Relaxed surfaces of FeSiNi6 (Fm-3m)

Miller indices refer to the conventional cell with roughly a = 7.0 Å. A slab's termination, or an adsorbate's site, needn't be the most stable one. Unless it was free, the lattice is the bulk crystal's, which may come from another functional.

A (111) slab (3 Fe, 18 Ni and 3 Si atoms, net moment 18.7 μB), relaxed in r2SCAN with the first 8 atoms held:
24
Lattice="4.9392 0 0 -2.4696 4.2775 0 0 0 24.222" pbc="T T F"
Ni 0 1.426 11.103
Si 2.47 1.426 11.103
Ni -1.235 3.565 11.103
Ni 1.235 3.565 11.103
Ni 1.235 0.713 13.119
Ni 3.704 0.713 13.119
Fe 0 2.852 13.119
Ni 2.47 2.852 13.119
Ni 1.237 0.714 7.087
Ni 3.703 0.714 7.087
Ni 2.47 2.85 7.087
Si 0 2.852 7.138
Fe 0 0 9.045
Ni 2.47 0.008 9.101
Ni 1.242 2.135 9.101
Ni 3.697 2.135 9.101
Si 0 0 15.126
Ni 2.47 0.008 15.134
Ni 1.241 2.135 15.134
Ni 3.698 2.135 15.134
Ni 0 1.4 17.088
Ni -1.257 3.577 17.088
Ni 1.257 3.577 17.088
Fe 2.47 1.426 17.206

A (331) slab (7 Fe, 42 Ni and 7 Si atoms, net moment 44.7 μB), relaxed in r2SCAN with the first 20 atoms held:
56
Lattice="4.9392 0 0 2.4696 10.7647 0 0 0 25.3574" pbc="T T F"
Ni 1.235 2.55 11.076
Ni 3.704 2.55 11.076
Ni 2.47 7.932 11.076
Fe 4.939 7.932 11.076
Ni 2.47 4.532 11.877
Si 4.939 4.532 11.877
Ni 3.704 9.915 11.877
Ni 6.174 9.915 11.877
Ni 2.47 1.133 12.679
Fe 4.939 1.133 12.679
Ni 3.704 6.515 12.679
Ni 6.174 6.515 12.679
Ni 1.235 3.116 13.48
Ni 3.704 3.116 13.48
Si 2.47 8.498 13.48
Ni 4.939 8.498 13.48
Fe 2.47 5.099 14.281
Ni 4.939 5.099 14.281
Ni 3.704 10.481 14.281
Ni 6.174 10.481 14.281
Ni 2.47 3.451 7.118
Si 4.939 3.54 7.289
Fe 4.939 0.014 7.907
Ni 1.248 5.433 7.903
Ni 3.691 5.433 7.903
Ni 2.47 0.055 8.078
Ni 1.218 2.006 8.619
Ni 3.721 2.006 8.619
Si 2.47 7.334 8.73
Ni 4.939 7.363 8.68
Fe 2.47 3.983 9.438
Ni 3.683 9.296 9.413
Ni 6.196 9.296 9.413
Ni 4.939 3.999 9.556
Ni 4.939 0.557 10.229
Si 2.47 0.565 10.315
Ni 3.709 5.953 10.294
Ni 6.169 5.953 10.294
Si 2.47 1.691 15.072
Ni 4.939 1.695 15.089
Ni 3.707 7.107 15.057
Ni 6.172 7.107 15.057
Ni 1.226 3.673 15.863
Ni 3.713 3.673 15.863
Ni 2.47 9.085 15.915
Fe 4.939 9.1 16.001
Ni 2.47 5.671 16.644
Ni 1.25 0.333 16.663
Ni 3.689 0.333 16.663
Si 4.939 5.685 16.665
Ni 2.47 2.278 17.425
Ni 3.72 7.579 17.397
Ni 6.158 7.579 17.397
Fe 4.939 2.268 17.532
Ni 1.208 4.278 18.146
Ni 3.731 4.278 18.146

A (100) slab (3 Fe, 18 Ni and 3 Si atoms, net moment 18.4 μB), relaxed in r2SCAN with the first 8 atoms held:
24
Lattice="4.9392 0 0 0 4.9392 0 0 0 22.8713" pbc="T T F"
Ni 1.235 1.235 10.563
Ni 3.704 1.235 10.563
Ni 1.235 3.704 10.563
Ni 3.704 3.704 10.563
Fe 0 0 12.309
Ni 2.47 0 12.309
Ni 0 2.47 12.309
Si 2.47 2.47 12.309
Ni 1.215 1.215 7.158
Ni 3.724 1.215 7.158
Ni 1.215 3.724 7.158
Ni 3.724 3.724 7.158
Fe 2.47 2.47 8.745
Si 0 0 8.816
Ni 2.47 0 8.833
Ni 0 2.47 8.833
Ni 1.25 1.25 14.055
Ni 3.689 1.25 14.055
Ni 1.25 3.689 14.055
Ni 3.689 3.689 14.055
Si 0 0 15.66
Ni 2.47 0 15.768
Ni 0 2.47 15.768
Fe 2.47 2.47 15.869

A (110) slab (5 Fe, 30 Ni and 5 Si atoms, net moment 31.7 μB), relaxed in r2SCAN with the first 16 atoms held:
40
Lattice="4.9392 0 0 0 6.985 0 0 0 25.2531" pbc="T T F"
Ni 1.235 1.746 10.774
Ni 3.704 1.746 10.774
Ni 1.235 5.239 10.774
Ni 3.704 5.239 10.774
Fe 0 0 12.009
Ni 2.47 0 12.009
Si 0 3.493 12.009
Ni 2.47 3.493 12.009
Ni 1.235 1.746 13.244
Ni 3.704 1.746 13.244
Ni 1.235 5.239 13.244
Ni 3.704 5.239 13.244
Ni 0 0 14.479
Si 2.47 0 14.479
Ni 0 3.493 14.479
Fe 2.47 3.493 14.479
Fe 0 0 7.102
Ni 2.47 3.493 7.106
Ni 2.47 0 7.268
Si 0 3.493 7.307
Ni 1.223 1.756 8.257
Ni 3.716 1.756 8.257
Ni 1.223 5.229 8.257
Ni 3.716 5.229 8.257
Ni 0 0 9.499
Fe 2.47 3.493 9.512
Si 2.47 0 9.589
Ni 0 3.493 9.619
Ni 1.233 1.722 15.696
Ni 3.706 1.722 15.696
Ni 1.233 5.263 15.696
Ni 3.706 5.263 15.696
Si 0 3.493 16.928
Ni 2.47 3.493 16.911
Ni 2.47 0 16.99
Fe 0 0 17.077
Ni 1.213 1.812 18.078
Ni 3.726 1.812 18.078
Ni 1.213 5.173 18.078
Ni 3.726 5.173 18.078
